Relaxed structures: ScAgSe2

A uniaxial stress strained ScAgSe2 along [0001]. Positive strain is tensile. Indices refer to the conventional cell of the ordered crystal (R3m). The atoms and the rest of the lattice relaxed, so that the only stress is the imposed one.

ScAgSe2 (R3m), relaxed in LDA (VASP):
{"group": "R3m", "cell": {"a": 3.849, "c": 20.781}, "sites": [["Ag", "3a", 0, 0, 0.0004], ["Sc", "3a", 0, 0, 0.1463], ["Se", "3a", 0, 0, 0.4037], ["Se", "3a", 0, 0, 0.881]]}

ScAgSe2 (R3m), relaxed in MS-B86bl (VASP):
{"group": "R3m", "cell": {"a": 3.969, "c": 21.317}, "sites": [["Ag", "3a", 0, 0, 0.0003], ["Sc", "3a", 0, 0, 0.8534], ["Se", "3a", 0, 0, 0.1197], ["Se", "3a", 0, 0, 0.595]]}

ScAgSe2 (R3m), -1.5% uniaxial strain along [0001], relaxed in r2SCAN (our DFT code):
{"group": "R3m", "cell": {"a": 3.947, "c": 21.078}, "sites": [["Ag", "3a", 0, 0, 0.0004], ["Sc", "3a", 0, 0, 0.8531], ["Se", "3a", 0, 0, 0.1203], ["Se", "3a", 0, 0, 0.5947]]}

ScAgSe2 (R3m), -1.5% uniaxial strain along [0001], relaxed in PBEsol (our DFT code):
{"group": "R3m", "cell": {"a": 3.909, "c": 20.713}, "sites": [["Ag", "3a", 0, 0, 0.0008], ["Sc", "3a", 0, 0, 0.1465], ["Se", "3a", 0, 0, 0.404], ["Se", "3a", 0, 0, 0.8803]]}

ScAgSe2 (R3m), -1.5% uniaxial strain along [0001], relaxed in LDA (VASP):
{"group": "R3m", "cell": {"a": 3.875, "c": 20.469}, "sites": [["Ag", "3a", 0, 0, 0.9988], ["Sc", "3a", 0, 0, 0.8536], ["Se", "3a", 0, 0, 0.1194], ["Se", "3a", 0, 0, 0.5967]]}

ScAgSe2 (R3m), -1.5% uniaxial strain along [0001], relaxed in MS-B86bl (VASP):
{"group": "R3m", "cell": {"a": 3.992, "c": 20.996}, "sites": [["Ag", "3a", 0, 0, 0.0004], ["Sc", "3a", 0, 0, 0.1467], ["Se", "3a", 0, 0, 0.4044], ["Se", "3a", 0, 0, 0.8799]]}

ScAgSe2 (R3m), +1.5% uniaxial strain along [0001], relaxed in r2SCAN (our DFT code):
{"group": "R3m", "cell": {"a": 3.904, "c": 21.72}, "sites": [["Ag", "3a", 0, 0, 0.9981], ["Sc", "3a", 0, 0, 0.1469], ["Se", "3a", 0, 0, 0.4063], ["Se", "3a", 0, 0, 0.8802]]}

ScAgSe2 (R3m), +1.5% uniaxial strain along [0001], relaxed in PBEsol (our DFT code):
{"group": "R3m", "cell": {"a": 3.861, "c": 21.344}, "sites": [["Ag", "3a", 0, 0, 0.0007], ["Sc", "3a", 0, 0, 0.8536], ["Se", "3a", 0, 0, 0.119], ["Se", "3a", 0, 0, 0.5952]]}

ScAgSe2 (R3m), +1.5% uniaxial strain along [0001], relaxed in LDA (VASP):
{"group": "R3m", "cell": {"a": 3.824, "c": 21.092}, "sites": [["Ag", "3a", 0, 0, 0.9997], ["Sc", "3a", 0, 0, 0.1463], ["Se", "3a", 0, 0, 0.4042], ["Se", "3a", 0, 0, 0.8814]]}

ScAgSe2 (R3m), +1.5% uniaxial strain along [0001], relaxed in MS-B86bl (VASP):
{"group": "R3m", "cell": {"a": 3.949, "c": 21.635}, "sites": [["Ag", "3a", 0, 0, 0.0011], ["Sc", "3a", 0, 0, 0.8534], ["Se", "3a", 0, 0, 0.1195], ["Se", "3a", 0, 0, 0.5945]]}

ScAgSe2 (R3m), +3% uniaxial strain along [0001], relaxed in r2SCAN (our DFT code):
{"group": "R3m", "cell": {"a": 3.885, "c": 22.041}, "sites": [["Ag", "3a", 0, 0, 0.9974], ["Sc", "3a", 0, 0, 0.1469], ["Se", "3a", 0, 0, 0.4068], ["Se", "3a", 0, 0, 0.8804]]}

ScAgSe2 (R3m), +3% uniaxial strain along [0001], relaxed in PBEsol (our DFT code):
{"group": "R3m", "cell": {"a": 3.839, "c": 21.659}, "sites": [["Ag", "3a", 0, 0, 0.9985], ["Sc", "3a", 0, 0, 0.1465], ["Se", "3a", 0, 0, 0.4053], ["Se", "3a", 0, 0, 0.8812]]}

ScAgSe2 (R3m), +3% uniaxial strain along [0001], relaxed in LDA (VASP):
{"group": "R3m", "cell": {"a": 3.801, "c": 21.404}, "sites": [["Ag", "3a", 0, 0, 0.9989], ["Sc", "3a", 0, 0, 0.1463], ["Se", "3a", 0, 0, 0.4046], ["Se", "3a", 0, 0, 0.8817]]}

ScAgSe2 (R3m), +3% uniaxial strain along [0001], relaxed in MS-B86bl (VASP):
{"group": "R3m", "cell": {"a": 3.93, "c": 21.955}, "sites": [["Ag", "3a", 0, 0, 0.9981], ["Sc", "3a", 0, 0, 0.1468], ["Se", "3a", 0, 0, 0.406], ["Se", "3a", 0, 0, 0.8806]]}

ScAgSe2 (R3m), +3% uniaxial strain along [0001], other dimensions held, relaxed in r2SCAN (our DFT code):
{"group": "R3m", "cell": {"a": 3.925, "c": 22.041}, "sites": [["Ag", "3a", 0, 0, 0.9977], ["Sc", "3a", 0, 0, 0.147], ["Se", "3a", 0, 0, 0.407], ["Se", "3a", 0, 0, 0.8799]]}

ScAgSe2 (R3m), +3% uniaxial strain along [0001], other dimensions held, relaxed in PBEsol (our DFT code):
{"group": "R3m", "cell": {"a": 3.884, "c": 21.659}, "sites": [["Ag", "3a", 0, 0, 0.0011], ["Sc", "3a", 0, 0, 0.8535], ["Se", "3a", 0, 0, 0.1193], ["Se", "3a", 0, 0, 0.5947]]}

ScAgSe2 (R3m), +3% uniaxial strain along [0001], other dimensions held, relaxed in LDA (VASP):
{"group": "R3m", "cell": {"a": 3.849, "c": 21.404}, "sites": [["Ag", "3a", 0, 0, 0.0006], ["Sc", "3a", 0, 0, 0.8537], ["Se", "3a", 0, 0, 0.1188], ["Se", "3a", 0, 0, 0.5954]]}

ScAgSe2 (R3m), +3% uniaxial strain along [0001], other dimensions held, relaxed in MS-B86bl (VASP):
{"group": "R3m", "cell": {"a": 3.969, "c": 21.955}, "sites": [["Ag", "3a", 0, 0, 0.9984], ["Sc", "3a", 0, 0, 0.1468], ["Se", "3a", 0, 0, 0.4062], ["Se", "3a", 0, 0, 0.8802]]}
